Relaxed point defects in Cu4Si5O12 (P-421c)

Each is one defect in a periodic cell, named by the atoms that it adds and removes. Nearby atoms may have rearranged, and its site needn't be the most stable one. Unless it was free, the lattice is the bulk crystal's, which may come from another functional.

O in place of one Cu atom (Cu15O49Si20, charge -3), loosely relaxed in r2SCAN:
84
Lattice="0 10.2942 -6.2695 10.2942 0 -6.2695 -10.2942 0 -6.2695" pbc="T T T"
O -0.09 9.055 -17.834
O -0.107 6.82 -16.464
Si -0.211 8.427 -16.352
O -1.648 8.829 -15.675
O 1.035 8.906 -15.437
Cu -0.904 6.031 -14.994
O 3.402 9.904 -14.851
Si -1.815 10.256 -14.87
Si 1.796 10.256 -14.93
O 1.746 5.458 -13.643
O -1.69 5.348 -13.53
Si 3.339 5.368 -13.459
Si -3.251 5.264 -13.424
Cu -6.1 9.411 -13.276
Cu 4.227 9.443 -13.26
O -1.394 10.001 -13.307
O -4.004 6.678 -12.999
O 6.388 6.729 -12.687
O 3.789 6.48 -12.363
O -3.692 4.142 -12.315
Cu 1.122 4.336 -12.268
O -6.506 6.31 -12.24
Si -5.101 7.058 -11.873
Si 5.135 7.143 -11.75
O -5.354 8.657 -11.749
O 4.946 8.755 -11.668
O -0.494 1.402 -11.595
O 0.277 9.08 -11.508
O 1.288 3.073 -11.059
O 4.673 3.973 -10.429
O -4.594 6.508 -10.439
O -0.586 6.848 -10.377
O -5.278 3.93 -10.258
Cu -4.179 0.962 -10.168
Si 0.255 2.106 -10.213
O 5.319 6.555 -10.247
Si -0.268 8.344 -10.15
Cu -6.057 9.379 -10.163
Cu -0.433 5.068 -10.094
Cu 4.199 9.47 -10.102
O -1.598 9.222 -9.676
O 1.591 1.192 -9.642
O -0.522 3.343 -9.363
Si 5.015 5.189 -9.421
Si -4.95 5.294 -9.435
O -0.788 0.963 -9.225
O 0.907 8.701 -9.037
O 6.683 0.402 -8.712
Cu -9.324 4.402 -8.676
O -3.407 0.359 -8.599
O 6.314 4.802 -8.554
O -6.269 5.736 -8.62
Si 1.656 10.056 -8.56
O 3.744 5.442 -8.457
O 3.274 9.889 -8.538
O -3.718 5.044 -8.448
Cu 0.487 4.135 -8.025
O -1.53 10.135 -7.176
O 1.279 0.245 -7.139
Cu -4.284 0.988 -7.092
Cu 5.977 0.98 -7.076
O 1.688 4.975 -6.855
Si 3.275 5.103 -6.942
Si -3.176 5.335 -6.94
O -1.603 5.402 -6.914
O -6.299 3.926 -6.743
O 4.028 3.734 -6.453
Si -0.032 0.014 -6.219
Si 10.046 0.101 -6.191
O -3.784 4.136 -5.998
O -5.032 1.827 -5.602
Si -5.207 3.442 -5.635
O 5.492 1.772 -5.454
Si 5.294 3.379 -5.494
O -0.28 1.374 -5.363
Cu -0.858 6.037 -5.401
Cu 0.939 4.259 -5.333
Cu -4.411 1.044 -4.012
Si 0.039 1.829 -3.844
O 0.336 3.401 -3.817
O 1.32 0.976 -3.32
O -1.246 1.5 -2.911
Si -2.004 0.14 -2.425
O 1.115 0.175 -0.824

O in place of one Cu atom (Cu15O49Si20, charge -2, atomic moments summing to 1 μB), loosely relaxed in r2SCAN:
84
Lattice="0 10.2942 -6.2695 10.2942 0 -6.2695 -10.2942 0 -6.2695" pbc="T T T"
O 0.002 9.075 -17.929
O -0.002 6.869 -16.464
Si -0.158 8.475 -16.44
O -1.625 8.865 -15.829
O 1.034 9.074 -15.535
Cu -0.833 6.061 -15.017
O 3.378 10.062 -14.903
Si -1.891 10.178 -14.886
O 1.837 5.226 -13.763
O -1.65 5.372 -13.566
Si -3.218 5.296 -13.464
Si 3.424 5.282 -13.521
O -1.394 9.817 -13.374
O 8.753 10.248 -13.365
Cu -6.119 9.423 -13.294
Cu 4.173 9.48 -13.319
O -3.953 6.712 -13.015
O 6.37 6.722 -12.693
Si -0.203 0.176 -12.458
Si -0.088 10.163 -12.482
O -3.66 4.148 -12.381
Cu 1.11 4.248 -12.387
O 3.76 6.405 -12.402
O -6.447 6.299 -12.259
Si -5.063 7.08 -11.894
Si 5.086 7.127 -11.788
O -5.372 8.67 -11.766
O 4.849 8.731 -11.738
O -0.374 1.434 -11.498
O 0.163 8.949 -11.458
O 0.844 3.463 -10.819
O 4.716 3.973 -10.458
O -4.529 6.544 -10.461
O -5.175 3.947 -10.278
O 5.262 6.574 -10.272
Cu -4.21 0.906 -10.157
Cu -0.104 4.952 -10.154
Cu -6.099 9.42 -10.197
O -0.476 6.732 -10.115
Cu 4.167 9.462 -10.146
Si 0.035 2.155 -10.008
Si -0.26 8.276 -10.024
Si -4.849 5.314 -9.468
O -1.605 9.094 -9.517
O 1.453 1.433 -9.443
Si 5.021 5.199 -9.444
O -0.994 1.061 -9.161
O -0.714 3.417 -9.121
O 0.938 8.732 -8.985
Cu -9.323 4.312 -8.824
O 6.671 0.335 -8.678
Si 1.771 0.08 -8.633
O -3.49 0.205 -8.591
O 6.348 4.863 -8.601
O -6.177 5.715 -8.643
O 3.288 9.955 -8.563
Si 1.672 10.122 -8.59
O -3.614 5.084 -8.477
O 3.744 5.388 -8.47
Cu 0.253 4.25 -7.769
O 1.253 0.136 -7.087
Cu -4.282 0.935 -7.08
Cu 5.974 0.967 -7.062
Si 3.303 5.091 -6.937
Si -3.139 5.363 -6.948
O -1.563 5.462 -6.884
O -6.232 3.854 -6.758
O 1.713 5.003 -6.816
O 4.043 3.718 -6.438
O -3.716 4.134 -6.029
O -4.949 1.81 -5.576
Si -5.118 3.421 -5.643
Si 5.343 3.381 -5.515
O -0.389 1.25 -5.41
O 5.543 1.776 -5.444
Cu -0.804 6.07 -5.366
Cu 0.965 4.248 -5.321
Cu -4.367 0.993 -3.992
Si -0.022 1.76 -3.922
O 0.21 3.346 -3.916
O 1.313 0.971 -3.424
O -1.261 1.413 -2.945
Si -2.017 0.091 -2.37
O 1.107 0.338 -0.884

O in place of one Si atom (Cu16O49Si19, charge -2, atomic moments summing to 1.9 μB), loosely relaxed in r2SCAN:
84
Lattice="0 10.2942 -6.2695 10.2942 0 -6.2695 -10.2942 0 -6.2695" pbc="T T T"
O 0.282 9.239 -17.812
O -0.338 6.978 -16.505
Si -0.095 8.587 -16.386
O -1.452 9.302 -15.868
O 1.12 8.831 -15.335
Si 1.957 10.208 -14.962
Cu -0.903 6.13 -14.944
O 3.544 9.851 -14.792
O -1.668 5.469 -13.375
O -1.287 10.096 -13.396
Cu -6.037 9.401 -13.309
O 1.66 4.69 -13.185
Si 3.249 4.948 -13.208
Si -3.262 5.268 -13.247
Cu 4.306 9.328 -13.23
O -3.983 6.629 -12.711
Si 0.071 0.197 -12.555
Cu 0.585 3.298 -12.371
O -6.569 6.211 -12.296
O -3.668 4.061 -12.241
O 3.662 6.191 -12.239
O -0.25 1.649 -12
Si -5.254 6.98 -11.76
Cu -0.864 5.945 -11.725
Si 5.026 6.937 -11.743
O 4.879 8.538 -11.677
O -5.469 8.58 -11.739
O 0.386 9.081 -11.667
O 0.141 3.875 -10.376
O -5.418 3.817 -10.291
O 4.951 3.772 -10.254
O 5.372 6.401 -10.259
O -1.102 4.539 -10.224
O -4.964 6.448 -10.247
O -0.123 6.903 -10.226
Si 0.005 8.487 -10.208
Cu -4.176 0.895 -10.129
Cu -6.029 9.332 -10.139
Cu 4.335 9.401 -10.14
Cu 0.271 2.094 -9.886
O 1.783 1.001 -9.821
O -1.396 9.202 -9.742
Si -5.196 5.115 -9.358
Si 5.112 5.096 -9.342
O 1.186 8.928 -9.178
O -1.372 1.673 -9.024
Cu -0.8 5.841 -8.745
Si 1.938 10.267 -8.654
Si -1.877 0.243 -8.604
O 3.542 10.078 -8.62
O -3.521 0.172 -8.543
Cu -9.455 4.237 -8.523
O -3.879 4.87 -8.459
O 3.775 5.321 -8.485
O 6.432 4.902 -8.436
O -6.521 5.309 -8.44
O -8.843 0.27 -7.155
O 1.364 0.37 -7.232
O -1.165 9.969 -7.237
O -1.685 5.483 -7.09
Cu -4.225 0.856 -6.995
Cu 6.126 0.868 -7.001
O 1.639 4.847 -6.966
Si 3.212 4.984 -6.988
Si -3.269 5.224 -7.001
O -6.217 3.625 -6.464
O 4.055 3.645 -6.513
O -4.056 6.558 -6.481
Si 0.071 0.089 -6.311
O -3.637 4.008 -5.98
Si -4.989 3.244 -5.472
Si 5.27 3.282 -5.505
Cu -0.885 6.132 -5.532
O -0.164 1.394 -5.373
O -4.781 1.648 -5.421
O 5.527 1.689 -5.444
Cu 0.885 4.295 -5.417
Cu -4.214 0.823 -3.855
Si 0.135 1.906 -3.872
O 0.246 3.517 -3.856
O 1.521 1.211 -3.36
O -1.085 1.457 -2.899
Si -1.78 0.066 -2.4
O -3.388 0.234 -2.3

O in place of one Si atom (Cu16O49Si19, charge -4, atomic moments summing to 1.9 μB), loosely relaxed in r2SCAN:
84
Lattice="0 10.2942 -6.2695 10.2942 0 -6.2695 -10.2942 0 -6.2695" pbc="T T T"
O -0.076 9.395 -17.869
O -0.08 7.117 -16.52
Si -0.052 8.752 -16.392
O 1.335 9.179 -15.697
O -1.371 9.19 -15.591
Cu -0.745 6.215 -15.029
O 3.687 9.679 -14.804
O -3.626 10.172 -14.794
O 1.821 5.041 -13.536
O -1.59 5.46 -13.531
Si 3.383 5.212 -13.427
Si -3.18 5.254 -13.405
Cu -6.124 9.402 -13.363
O 1.585 10.22 -13.269
Cu 4.429 9.341 -13.188
O -1.748 10.23 -13.141
O -3.947 6.635 -12.986
O 6.406 6.686 -12.669
O -3.535 4.105 -12.309
O -6.468 6.231 -12.313
O 3.809 6.359 -12.331
O -0.727 1.707 -12.226
Cu -0.805 6.104 -11.972
Si -5.11 7.022 -11.916
O -5.376 8.607 -11.847
O 0.024 9.183 -11.773
Si 5.145 7.055 -11.719
O 5.026 8.653 -11.588
Cu -1.006 2.612 -10.637
O 4.932 3.88 -10.451
O -4.62 6.502 -10.458
O -0.274 6.886 -10.397
Si -0.28 8.5 -10.376
O -5.151 3.905 -10.261
O 5.39 6.467 -10.227
Cu -5.932 9.271 -10.191
Cu -4.079 0.854 -10.073
Cu 4.324 9.491 -10.074
O -1.741 9.027 -9.819
O -2.243 1.513 -9.623
Si 5.15 5.092 -9.416
Si -4.916 5.281 -9.44
O -0.432 3.795 -9.349
O 0.855 8.965 -9.282
O 2.286 1.47 -9.151
Cu -0.636 5.591 -8.967
Cu 0.775 2.514 -8.924
Cu -9.328 4.32 -8.703
Si 1.684 10.239 -8.712
O 6.489 4.78 -8.559
O -6.233 5.644 -8.589
O 3.266 9.941 -8.613
Si 2.147 0.008 -8.528
Si -1.892 0.28 -8.529
O -3.629 5.109 -8.494
O 3.855 5.255 -8.479
O -0.257 0.944 -8.19
O -1.437 9.939 -7.408
Cu -4.253 0.78 -7.069
Cu 6.107 0.943 -7.058
O -1.516 5.67 -7.057
Si 3.319 4.966 -6.959
Si -3.084 5.389 -6.988
O 1.754 4.798 -6.916
O -6.094 3.852 -6.718
Si -0.066 0.212 -6.601
Si 10.005 0.273 -6.42
O 4.178 3.669 -6.438
O -3.533 4.111 -6.066
Si -4.948 3.387 -5.674
O -0.03 1.545 -5.601
O -4.821 1.788 -5.622
Si 5.435 3.316 -5.48
Cu -0.704 6.284 -5.512
O 5.657 1.728 -5.424
Cu 0.894 4.28 -5.397
Cu -4.35 0.967 -4.028
Si 0.091 1.882 -4.046
O 0.148 3.493 -3.876
O 1.449 1.211 -3.436
O -1.176 1.297 -3.202
Si -1.989 0.018 -2.6
O -3.563 0.378 -2.461
O 1.127 0.315 -0.979

O in place of one Si atom (Cu16O49Si19, charge -1, atomic moments summing to 1 μB), loosely relaxed in r2SCAN:
84
Lattice="0 10.2942 -6.2695 10.2942 0 -6.2695 -10.2942 0 -6.2695" pbc="T T T"
O 0.439 9.382 -17.96
O -0.353 7.261 -16.513
Si -0.017 8.861 -16.515
O -1.333 9.752 -16.125
O 1.169 9.139 -15.462
Cu -0.894 6.344 -14.97
O 3.576 9.996 -14.853
O -1.202 9.884 -13.52
O 1.635 4.749 -13.373
O -1.677 5.626 -13.412
Cu -6.122 9.398 -13.376
Si 3.235 4.94 -13.289
Si -3.258 5.3 -13.319
Cu 4.312 9.339 -13.315
O -4.137 6.591 -12.835
Si 0.079 0.389 -12.614
Cu 0.694 3.308 -12.585
Si 0.053 10.208 -12.543
O -3.581 4.074 -12.299
O 3.634 6.163 -12.287
O -0.117 1.809 -11.956
Cu -0.814 6.04 -11.807
Si -5.38 6.947 -11.846
Si 4.991 6.926 -11.799
O -5.631 8.538 -11.809
O 4.828 8.524 -11.748
O 0.207 8.912 -11.594
O -5.009 6.433 -10.352
O -5.3 3.79 -10.32
O 4.976 3.759 -10.322
O 5.369 6.402 -10.315
Cu -4.17 0.852 -10.185
O -0.206 6.725 -10.174
Cu -6.102 9.356 -10.203
Cu 4.281 9.389 -10.221
Si -0.054 8.332 -10.105
O -1.283 2.815 -9.513
O -1.406 9.037 -9.525
Si -5.124 5.12 -9.417
Si 5.171 5.076 -9.419
O 1.764 1.507 -9.301
O -0.366 3.81 -9.175
O 1.205 8.8 -9.182
Si 1.893 10.231 -8.787
Cu -9.502 4.252 -8.707
Cu -0.816 5.722 -8.668
O 3.505 10.082 -8.703
Si 1.994 0.124 -8.571
O -3.458 0.226 -8.589
Si -1.836 0.29 -8.571
O -3.759 4.97 -8.559
Cu 1.305 3.088 -8.503
O 6.499 4.882 -8.523
O -6.433 5.282 -8.482
O 3.838 5.278 -8.536
O -1.273 1.841 -8.335
O 1.707 4.535 -7.192
Cu 6.124 0.833 -7.066
Si 3.277 4.893 -7.067
O -1.277 10.167 -7.131
O 1.464 0.161 -7.012
Cu -4.263 0.824 -7.042
Si -3.272 5.234 -7.029
O -1.682 5.493 -6.97
O -6.315 3.587 -6.494
O 4.149 3.617 -6.541
O -4.085 6.552 -6.527
O -3.715 3.965 -6.116
O 3.575 6.15 -6.073
Si -5.049 3.212 -5.551
Cu 0.814 4.177 -5.601
O -0.337 1.264 -5.463
O -4.856 1.614 -5.487
O 5.609 1.673 -5.495
Si 5.38 3.267 -5.538
Cu -0.9 6.278 -5.462
Si 0.07 1.818 -3.998
O 0.202 3.434 -4.011
Cu -4.244 0.8 -3.931
O 1.472 1.069 -3.615
O -1.097 1.379 -2.969
Si -1.817 0.043 -2.366
O -3.427 0.202 -2.378
O 1.352 0.426 -1.1

O in place of one Si atom (Cu16O49Si19, charge -3, atomic moments summing to 1 μB), loosely relaxed in r2SCAN:
84
Lattice="0 10.2942 -6.2695 10.2942 0 -6.2695 -10.2942 0 -6.2695" pbc="T T T"
O 0.18 9.089 -17.894
O -0.01 6.958 -16.387
Si -0.036 8.582 -16.384
O -1.473 9.091 -15.839
O 1.164 9.13 -15.455
Cu -0.709 6.137 -14.882
O 3.595 9.967 -14.853
O -3.647 10.121 -14.727
O 1.773 4.813 -13.409
O -1.59 5.509 -13.386
Si 3.33 5.044 -13.342
Si -3.177 5.307 -13.338
Cu -6.112 9.349 -13.298
Cu 4.327 9.407 -13.275
O -3.933 6.658 -12.815
O 6.29 6.666 -12.682
O -3.568 4.071 -12.354
O 3.699 6.27 -12.318
O -0.825 1.277 -12.249
O -6.468 6.172 -12.224
O 0.193 8.96 -11.945
Si -5.143 6.986 -11.784
O -5.429 8.575 -11.75
Si 5.016 7.022 -11.748
O 4.844 8.622 -11.696
Cu -0.794 5.462 -11.615
Cu -1.1 2.548 -10.975
Si -0.128 8.43 -10.433
O -5.13 3.848 -10.263
O 4.97 3.845 -10.314
O -1.227 4.215 -10.251
O -4.708 6.484 -10.304
O -0.182 6.849 -10.305
O 5.281 6.49 -10.24
Cu -5.983 9.368 -10.169
Cu -4.146 0.833 -10.078
Cu 4.288 9.472 -10.142
O -1.562 9.143 -10.038
O 1.919 1.382 -9.662
O -2.034 1.455 -9.598
O 1.045 9.017 -9.458
Cu 0.878 2.832 -9.408
Si 5.141 5.14 -9.363
Si -4.957 5.185 -9.367
O -0.206 4.224 -9.099
Si -2.047 0.108 -8.771
Si -1.851 10.178 -8.82
Si 2.028 0.142 -8.696
Si 1.819 10.236 -8.719
Cu -9.382 4.208 -8.615
Cu -0.625 6.129 -8.556
O 3.403 9.965 -8.591
O 6.52 4.961 -8.538
O -6.308 5.433 -8.524
O -3.676 5.009 -8.411
O 3.857 5.272 -8.408
O -1.235 9.513 -7.487
O -1.197 0.133 -7.378
O 1.476 0.411 -7.169
Cu -4.256 0.77 -6.998
Cu 6.213 0.851 -7.024
O 1.74 4.782 -6.861
Si 3.306 4.938 -6.905
Si -3.149 5.372 -6.925
O -1.588 5.702 -6.931
O -6.097 3.737 -6.569
Si 0.08 0.112 -6.412
O 4.143 3.608 -6.421
Si -0.178 10.232 -6.445
O -3.54 4.118 -5.952
O -4.702 1.75 -5.494
Si -4.919 3.348 -5.536
Si 5.429 3.278 -5.492
O 5.686 1.689 -5.443
Cu 0.89 4.235 -5.358
Cu -0.727 6.199 -5.386
O -0.166 1.294 -5.336
Cu -4.209 0.895 -3.922
O 0.108 3.464 -3.851
Si 0.105 1.853 -3.849
O 1.548 1.284 -3.337
O -1.067 1.282 -2.88
O -3.435 0.188 -2.383
O 1.235 0.152 -0.971

Cu in place of one O atom (Cu17O47Si20, charge +1), relaxed in r2SCAN:
84
Lattice="0 10.2942 -6.2695 10.2942 0 -6.2695 -10.2942 0 -6.2695" pbc="T T T"
O -0.339 6.919 -16.455
Si -0.028 8.513 -16.428
O -1.35 9.357 -15.992
O 1.17 8.895 -15.393
Cu -0.911 6.121 -14.85
O 3.541 10.054 -14.876
Si 1.941 10.25 -14.897
O -1.22 10.224 -13.502
Cu -6.036 9.398 -13.359
Cu 4.272 9.338 -13.325
Si -3.306 5.241 -13.171
O -1.703 5.532 -13.232
O 1.612 4.582 -13.077
Si 3.221 4.829 -13.116
O -4.135 6.53 -12.639
O -3.626 3.992 -12.157
O 3.632 6.079 -12.161
Si -5.471 6.934 -11.798
Si 5.003 6.887 -11.783
O -5.627 8.535 -11.777
O 4.785 8.481 -11.764
Cu -0.895 6.069 -11.66
O 0.247 9.035 -11.682
O -0.073 1.413 -11.647
O -9.899 9.041 -11.634
Cu 0.742 4.037 -11.443
O 5.156 3.703 -10.274
O -5.501 3.753 -10.318
O -5.29 6.401 -10.275
O 5.504 6.36 -10.331
Cu -4.231 0.882 -10.229
Si 0.236 2.014 -10.162
O -0.192 6.919 -10.161
Si -0.006 8.538 -10.163
Cu -6.049 9.396 -10.191
Cu 4.281 9.36 -10.219
Cu -1.265 4.092 -10.144
O 1.534 1.2 -9.61
O -1.355 9.254 -9.622
Si -5.304 5.057 -9.385
Si 5.236 5.059 -9.41
O -1.08 1.666 -9.228
O 1.24 8.945 -9.216
Cu 0.827 4.093 -8.984
Si -1.782 0.251 -8.714
O -3.383 0.37 -8.674
O 3.819 5.261 -8.651
Cu -0.898 6.076 -8.661
O 3.586 10.11 -8.673
O -3.848 4.907 -8.643
Cu -9.419 4.257 -8.516
O 6.481 4.891 -8.391
O -6.54 5.146 -8.349
O 1.659 4.572 -7.304
O -8.831 0.305 -7.18
Si 3.244 4.927 -7.171
O 1.412 0.328 -7.142
Cu -4.175 0.822 -7.067
Si -3.333 5.205 -7.118
O -1.724 5.48 -7.115
O -1.177 10.132 -7.147
Cu 6.069 0.865 -7.046
O 4.114 3.672 -6.603
O -4.14 6.513 -6.602
Si -10.139 0.067 -6.268
Si 0.07 0.102 -6.277
O -6.305 3.489 -6.348
O -3.686 3.929 -6.186
O 3.52 6.198 -6.192
Cu 0.885 4.231 -5.617
O -4.733 1.558 -5.472
O 5.4 1.64 -5.509
Si -4.958 3.151 -5.512
Si 5.239 3.241 -5.52
Cu -0.913 6.096 -5.514
O -0.165 1.401 -5.347
Cu -4.159 0.799 -3.888
Si 0.173 1.972 -3.866
O 0.356 3.584 -3.927
O 1.546 1.25 -3.367
O -1.039 1.553 -2.864
Si 1.983 0.01 -2.417
Si -1.757 0.178 -2.351
O -3.362 0.289 -2.299

Cu in place of one O atom (Cu17O47Si20, charge -1), relaxed in r2SCAN:
84
Lattice="0 10.2942 -6.2695 10.2942 0 -6.2695 -10.2942 0 -6.2695" pbc="T T T"
O -0.388 6.866 -16.439
Si -0.042 8.446 -16.411
O -1.324 9.309 -15.893
O 1.207 8.744 -15.402
Si 1.994 10.115 -14.965
Cu -0.993 6.121 -14.822
O 3.591 9.885 -14.849
Cu -6.017 9.475 -13.353
O -1.21 10.261 -13.422
Si -3.356 5.235 -13.223
O -1.793 5.586 -13.228
Cu 4.285 9.323 -13.248
O 1.554 4.617 -13.061
Si 3.143 4.879 -13.149
O 6.097 6.597 -12.823
O -4.248 6.509 -12.733
O -3.779 3.974 -12.274
O 3.572 6.136 -12.2
Si -5.523 6.919 -11.829
Si 4.931 6.918 -11.752
O -5.63 8.529 -11.815
O 4.747 8.516 -11.661
O 0.411 9.146 -11.668
O -0.11 1.332 -11.606
O -9.989 8.969 -11.642
Cu 0.741 3.984 -11.373
Cu -1.079 5.612 -11.348
O 5.015 3.697 -10.28
O -5.55 3.766 -10.313
O -5.314 6.405 -10.302
O 5.391 6.353 -10.308
Cu -4.146 0.981 -10.248
Si 0.512 1.989 -10.205
O -0.206 7.027 -10.191
Si 0.02 8.576 -10.191
Cu -5.986 9.331 -10.192
Cu -1.42 3.687 -10.083
Cu 4.296 9.46 -10.149
O 1.724 0.928 -9.83
O -1.328 9.395 -9.736
Si 5.155 5.041 -9.397
Si -5.389 5.079 -9.376
O -0.786 1.59 -9.169
O 1.243 9.025 -9.197
Cu 0.809 4.015 -9.031
Cu -1.013 5.702 -8.931
Si -1.65 0.293 -8.683
O -3.247 0.545 -8.701
O 3.782 5.264 -8.584
O 3.586 10.232 -8.631
Cu -9.499 4.315 -8.481
O -4.022 4.93 -8.528
O 6.446 4.858 -8.456
O -6.684 5.21 -8.409
O 1.418 0.342 -7.271
O 1.551 4.64 -7.309
O -1.153 10.158 -7.216
O -8.809 0.271 -7.105
Cu -4.11 0.926 -7.107
Cu 6.048 0.893 -7.052
Si 3.129 4.931 -7.14
Si -3.381 5.284 -7.073
O -1.809 5.602 -7.112
O 3.928 3.636 -6.544
O -6.301 3.562 -6.433
Si 0.147 0.159 -6.287
Si -10.161 0.035 -6.246
O 3.428 6.205 -6.157
O -3.713 4.02 -6.092
Cu 0.792 4.307 -5.627
O -4.755 1.607 -5.51
O 5.333 1.641 -5.509
Si -5.008 3.205 -5.527
Si 5.135 3.249 -5.533
Cu -1.005 6.121 -5.512
O -0.032 1.485 -5.372
Cu -4.173 0.841 -3.916
Si 0.187 2.047 -3.861
O 0.346 3.654 -3.918
O 1.53 1.342 -3.265
O -1.075 1.646 -2.912
Si 1.969 0.064 -2.366
Si -1.745 0.242 -2.406
O -3.357 0.358 -2.318

Cu in place of one O atom (Cu17O47Si20, charge -3), relaxed in r2SCAN:
84
Lattice="0 10.2942 -6.2695 10.2942 0 -6.2695 -10.2942 0 -6.2695" pbc="T T T"
O -0.287 6.824 -16.446
Si 0 8.41 -16.415
O -1.33 9.222 -15.926
O 1.209 8.776 -15.379
Si 1.972 10.175 -14.976
Cu -0.971 6.106 -14.852
O 3.568 9.96 -14.836
O -1.199 10.121 -13.431
O -1.804 5.624 -13.262
Cu -5.988 9.487 -13.34
Si 3.152 4.935 -13.166
Si -3.359 5.266 -13.242
Cu 4.283 9.398 -13.235
O 1.578 4.658 -13.068
O -4.244 6.554 -12.769
O 6.09 6.646 -12.834
Si -10.19 10.254 -12.518
O -3.803 4.026 -12.279
O 3.575 6.18 -12.196
Si -5.49 6.944 -11.814
Si 4.934 6.963 -11.752
O -5.622 8.549 -11.785
O 4.747 8.557 -11.652
O -9.918 8.904 -11.653
O 0.486 9.147 -11.656
O -0.243 1.189 -11.571
Cu 0.673 3.895 -11.45
Cu -1.063 5.614 -11.395
O -5.572 3.811 -10.314
O 4.953 3.756 -10.294
O -5.218 6.432 -10.293
O 5.393 6.392 -10.308
Cu -4.109 0.975 -10.23
Si 0.421 1.981 -10.236
O -0.163 7 -10.234
Si 0.045 8.548 -10.203
Cu -5.98 9.401 -10.175
Cu -1.398 3.694 -10.137
Cu 4.317 9.496 -10.121
O 1.692 0.95 -9.869
O -1.329 9.348 -9.785
Si -5.376 5.112 -9.369
Si 5.142 5.082 -9.394
O 1.23 8.994 -9.159
O -0.792 1.487 -9.133
Cu 0.783 3.956 -8.998
Cu -0.977 5.658 -8.961
Si -1.651 0.193 -8.687
O -3.248 0.44 -8.682
O 3.562 10.245 -8.604
O -4.044 4.913 -8.485
O 6.442 4.865 -8.473
O 3.802 5.333 -8.541
Cu -9.568 4.264 -8.438
O -6.683 5.301 -8.427
O 1.391 0.395 -7.276
O 1.56 4.686 -7.281
O -1.154 9.995 -7.241
O -8.862 0.303 -7.116
Cu -4.106 0.923 -7.1
Si 3.131 4.955 -7.108
Si -3.368 5.33 -7.061
O -1.813 5.683 -7.134
Cu 6.089 0.89 -7.025
O -6.251 3.628 -6.487
O 3.926 3.634 -6.55
Si 0.134 0.133 -6.293
O 3.459 6.201 -6.093
O -3.685 4.097 -6.032
Cu 0.768 4.311 -5.606
O -4.728 1.673 -5.511
O 5.364 1.674 -5.48
Si -4.995 3.263 -5.531
Si 5.133 3.274 -5.526
Cu -0.964 6.127 -5.529
O -0.133 1.436 -5.365
Cu -4.172 0.853 -3.915
Si 0.149 2.006 -3.862
O 0.3 3.608 -3.902
O 1.517 1.29 -3.326
O -1.065 1.572 -2.864
Si 1.949 0.056 -2.362
Si -1.75 0.157 -2.409
O -3.356 0.304 -2.315

Cu in place of one O atom (Cu17O47Si20, charge -2, atomic moments summing to 0.6 μB), relaxed in r2SCAN:
84
Lattice="0 10.2942 -6.2695 10.2942 0 -6.2695 -10.2942 0 -6.2695" pbc="T T T"
O -0.364 6.856 -16.434
Si -0.031 8.435 -16.406
O -1.325 9.285 -15.896
O 1.21 8.753 -15.391
Si 1.989 10.134 -14.968
Cu -0.992 6.12 -14.822
O 3.585 9.905 -14.843
Cu -6 9.478 -13.355
O -1.212 10.242 -13.427
Si -3.356 5.24 -13.219
O -1.798 5.599 -13.228
Cu 4.298 9.332 -13.249
O 1.558 4.646 -13.061
Si 3.141 4.896 -13.147
O 6.097 6.6 -12.831
O -4.243 6.519 -12.732
O -3.792 3.981 -12.274
O 3.578 6.146 -12.19
Si -5.513 6.93 -11.824
Si 4.941 6.922 -11.752
O -5.62 8.539 -11.806
O 4.762 8.519 -11.661
O 0.418 9.14 -11.678
O -0.132 1.287 -11.602
O -9.967 8.945 -11.64
Cu 0.707 3.96 -11.4
Cu -1.094 5.606 -11.344
O 5.008 3.71 -10.283
O -5.567 3.78 -10.314
O -5.3 6.414 -10.297
O 5.406 6.359 -10.309
Cu -4.144 0.983 -10.247
Si 0.491 1.999 -10.218
O -0.2 7.023 -10.201
Si 0.023 8.57 -10.201
Cu -5.975 9.353 -10.184
Cu -1.41 3.676 -10.089
Cu 4.317 9.466 -10.147
O 1.714 0.935 -9.839
O -1.327 9.387 -9.751
Si 5.159 5.05 -9.395
Si -5.39 5.087 -9.374
O -0.797 1.564 -9.177
O 1.247 9.021 -9.207
Cu 0.812 4.002 -9.028
Cu -0.987 5.681 -8.932
Si -1.654 0.273 -8.69
O -3.252 0.518 -8.7
O 3.793 5.285 -8.578
O 3.585 10.233 -8.633
Cu -9.529 4.324 -8.47
O -4.029 4.923 -8.524
O 6.446 4.857 -8.453
O -6.681 5.233 -8.406
O 1.411 0.358 -7.272
O 1.554 4.674 -7.307
O -1.144 10.108 -7.225
O -8.811 0.256 -7.109
Cu -4.118 0.914 -7.105
Si 3.127 4.949 -7.136
Si -3.375 5.286 -7.076
O -1.811 5.618 -7.115
Cu 6.052 0.892 -7.045
O 3.921 3.645 -6.547
O -6.301 3.574 -6.438
Si 0.141 0.157 -6.291
Si -10.16 0.006 -6.246
O 3.439 6.219 -6.15
O -3.713 4.025 -6.09
Cu 0.775 4.329 -5.626
O -4.76 1.616 -5.509
O 5.322 1.649 -5.504
Si -5.01 3.213 -5.529
Si 5.124 3.256 -5.532
Cu -0.998 6.117 -5.509
O -0.049 1.468 -5.361
Cu -4.175 0.839 -3.913
Si 0.181 2.045 -3.856
O 0.334 3.648 -3.914
O 1.53 1.339 -3.269
O -1.071 1.629 -2.898
Si 1.97 0.061 -2.371
Si -1.742 0.221 -2.405
O -3.352 0.345 -2.313
